Relaxed surfaces of AgO (P21/c)

Miller indices refer to the conventional cell with roughly a = 5.9 Å, b = 3.5 Å, c = 5.5 Å, beta = 107.5°. A slab's termination, or an adsorbate's site, needn't be the most stable one. Unless it was free, the lattice is the bulk crystal's, which may come from another functional.

A (10-1) slab (24 Ag and 24 O atoms), relaxed in r2SCAN with the first 16 atoms held:
48
Lattice="6.7352 0 0 0 7.0551 0 0 0 26.4511" pbc="T T F"
O 1.844 2.358 11.753
O 1.844 5.885 11.753
Ag 0.22 0 12.087
Ag 3.588 0 12.087
Ag 0.22 3.528 12.087
Ag 3.588 3.528 12.087
O 5.331 1.17 12.421
O 5.331 4.697 12.421
O 0.271 2.934 14.03
O 0.271 6.461 14.03
Ag 2.014 1.764 14.364
Ag 5.382 1.764 14.364
Ag 2.014 5.291 14.364
Ag 5.382 5.291 14.364
O 3.757 0.594 14.698
O 3.757 4.121 14.698
O 4.772 2.236 7.01
Ag 3.238 3.532 7.477
Ag 0.462 0.117 7.609
Ag 6.498 3.35 7.564
O 5.411 6.23 7.659
Ag 3.899 0.453 7.791
O 1.515 4.622 7.825
O 2.088 1.384 7.859
O 3.348 6.338 9.389
O 3.519 3.063 9.68
Ag 1.921 1.834 9.841
Ag 5.102 5.237 9.762
Ag 1.698 5.273 9.753
Ag 5.288 1.897 9.908
O 0.263 0.648 10.145
O 0.102 4.109 10.154
O 5.341 2.414 16.303
O 5.496 5.869 16.3
Ag 0.314 3.659 16.542
Ag 3.679 3.598 16.613
Ag 0.5 6.995 16.692
Ag 3.902 7.04 16.696
O 2.078 4.831 16.765
O 2.252 1.046 17.062
O 3.508 3.151 18.597
O 4.082 6.386 18.621
Ag 1.7 2.217 18.66
O 0.186 0.946 18.789
Ag 5.135 1.885 18.846
Ag 5.832 5.112 18.881
Ag 2.358 5.299 18.97
O 0.825 4.001 19.435
